Relaxed structures: Im-3m Na(100) on P4/mmm MnPd(001)

1 cell of Na(100) on 1 of MnPd(001), with [010] along [110]; the film is strained by −3.9% and −3.9% in the plane and +6.6% along its normal. The learned potential PET-MAD placed the film on the substrate, for up to three pairs of terminations. DFT then relaxed up to 6 Å on each side of the interface, with the rest of the substrate held and the rest of the film rigid, and the same atoms of each slab alone.

The interface (8 Mn, 6 Na and 8 Pd atoms), relaxed in r2SCAN+rVV10:
22
Lattice="4.0187 0 0 0 4.0187 0 0 0 38.4" pbc="T T F"
Mn 0 0 6.525
Mn 2.009 2.009 6.525
Pd 2.009 0 8.325
Pd 0 2.009 8.325
Mn 0 0 10.124
Mn 2.009 2.009 10.124
Pd 2.009 0 11.924
Pd 0 2.009 11.924
Mn 0 0 13.724
Mn 2.009 2.009 13.724
Pd 2.009 0 15.514
Pd 0 2.01 15.514
Mn 0 0 17.375
Mn 2.009 2.01 17.363
Pd 2.009 0.001 19.053
Pd 4.018 2.01 19.053
Na 2.007 2.013 21.119
Na 4.016 0.006 22.858
Na 2.007 2.019 25.192
Na 4.015 0.011 27.469
Na 1.998 2.009 29.687
Na 4.009 0.003 31.938

The slab of P4/mmm MnPd(001) alone (8 Mn and 8 Pd atoms), relaxed in r2SCAN+rVV10:
16
Lattice="4.0187 0 0 0 4.0187 0 0 0 25.6" pbc="T T F"
Mn 0 0 6.501
Mn 2.009 2.009 6.501
Pd 2.009 0 8.301
Pd 0 2.009 8.301
Mn 0 0 10.1
Mn 2.009 2.009 10.1
Pd 2.009 0 11.9
Pd 0 2.009 11.9
Mn 0 0 13.7
Mn 2.009 2.009 13.7
Pd 2.009 0 15.47
Pd 0 2.009 15.47
Mn 0 0 17.35
Mn 2.009 2.009 17.35
Pd 2.01 0 19.009
Pd 0 2.009 19.009

The strained slab of Im-3m Na(100) alone (6 Na atoms), relaxed in r2SCAN+rVV10:
6
Lattice="4.0187 0 0 0 4.0187 0 0 0 25.6" pbc="T T F"
Na 2.013 2.017 7.203
Na 4.017 0.006 9.426
Na 2.007 2.02 11.673
Na 4.015 0.011 13.92
Na 1.997 2.009 16.138
Na 4.008 0.003 18.39

The interface (8 Mn, 6 Na and 8 Pd atoms), relaxed in r2SCAN+rVV10:
22
Lattice="4.0187 0 0 0 4.0187 0 0 0 40.32" pbc="T T F"
Pd 2.009 0 7.436
Pd 0 2.009 7.436
Mn 0 0 9.236
Mn 2.009 2.009 9.236
Pd 2.009 0 11.036
Pd 0 2.009 11.036
Mn 0 0 12.835
Mn 2.009 2.009 12.835
Pd 2.009 0 14.635
Pd 0 2.009 14.635
Mn 0.001 0.004 16.429
Mn 2.01 2.014 16.429
Pd 0.002 2.018 18.248
Pd 2.012 0.009 18.26
Mn 0.004 0.012 20.055
Mn 2.013 2.025 20.055
Na 2.022 0.051 22.449
Na 0.018 2.084 24.102
Na 2.033 0.11 26.362
Na 0.025 2.134 28.606
Na 2.026 0.113 30.823
Na 0.019 2.125 33.075

The slab of P4/mmm MnPd(001) alone (8 Mn and 8 Pd atoms), relaxed in r2SCAN+rVV10:
16
Lattice="4.0187 0 0 0 4.0187 0 0 0 25.6" pbc="T T F"
Pd 2.009 0 6.501
Pd 0 2.009 6.501
Mn 0 0 8.301
Mn 2.009 2.009 8.301
Pd 2.009 0 10.1
Pd 0 2.009 10.1
Mn 0 0 11.9
Mn 2.009 2.009 11.9
Pd 2.009 0 13.7
Pd 0 2.009 13.7
Mn 0 0 15.506
Mn 2.009 2.009 15.506
Pd 2.009 0 17.344
Pd 0 2.009 17.344
Mn 0 0 19.137
Mn 2.009 2.009 19.137
